Relaxed structures from a DFT study of gaseous Mo(NtBu)(NH2); name: amido(tert-butylimido)molybdenum

They can include metastable forms and fragments. An ion may have rearranged or come apart. Learned potentials proposed many of the starting structures.

The neutral form of Mo(NtBu)(NH2) (4 C, 11 H, 1 Mo and 2 N atoms, quartet), relaxed in ωB97X-D3(BJ):
18
pbc="F F F"
Mo -0.133 -1.975 1.483
C 1.687 0.593 -0.934
C 0.221 0.214 -0.685
C -0.493 1.321 0.103
C -0.499 -0.046 -2.016
N 0.197 -1.014 0.088
H 2.207 0.762 0.021
H 1.753 1.513 -1.537
H 2.206 -0.216 -1.47
H -0.493 2.268 -0.461
H 0.012 1.491 1.067
H -1.538 1.036 0.303
H -1.545 -0.338 -1.835
H -0.004 -0.862 -2.565
H -0.49 0.858 -2.646
N -0.883 -1.869 3.325
H -1.262 -1.067 3.811
H -0.942 -2.67 3.946

The cation of Mo(NtBu)(NH2) (4 C, 11 H, 1 Mo and 2 N atoms, charge +1, triplet), relaxed in ωB97X-D3(BJ):
18
pbc="F F F"
Mo 0.244 -2.261 1.383
C 1.645 0.656 -0.847
C 0.221 0.158 -0.57
C -0.574 1.156 0.277
C -0.514 -0.2 -1.867
N 0.348 -1.079 0.198
H 2.179 0.873 0.09
H 1.593 1.584 -1.435
H 2.219 -0.085 -1.424
H -0.687 2.098 -0.28
H -0.054 1.375 1.221
H -1.579 0.769 0.503
H -1.519 -0.594 -1.657
H 0.049 -0.946 -2.448
H -0.621 0.706 -2.481
N -0.768 -1.639 2.879
H -0.4 -0.994 3.574
H -1.783 -1.578 2.882

The anion of Mo(NtBu)(NH2) (4 C, 11 H, 1 Mo and 2 N atoms, charge -1, triplet), relaxed in ωB97X-D3(BJ):
18
pbc="F F F"
Mo -1.013 -1.24 1.839
C 1.396 0.649 -0.24
C -0.05 0.37 -0.677
C -0.784 1.698 -0.928
C -0.053 -0.477 -1.961
N -0.741 -0.353 0.358
H 1.396 1.232 0.694
H 1.956 1.206 -1.014
H 1.913 -0.303 -0.038
H -0.298 2.288 -1.727
H -0.799 2.294 -0.001
H -1.829 1.498 -1.215
H -1.09 -0.699 -2.259
H 0.454 -1.437 -1.773
H 0.457 0.043 -2.794
N -0.366 -2.074 3.567
H -1.071 -2.545 4.132
H 0.522 -2.15 4.038
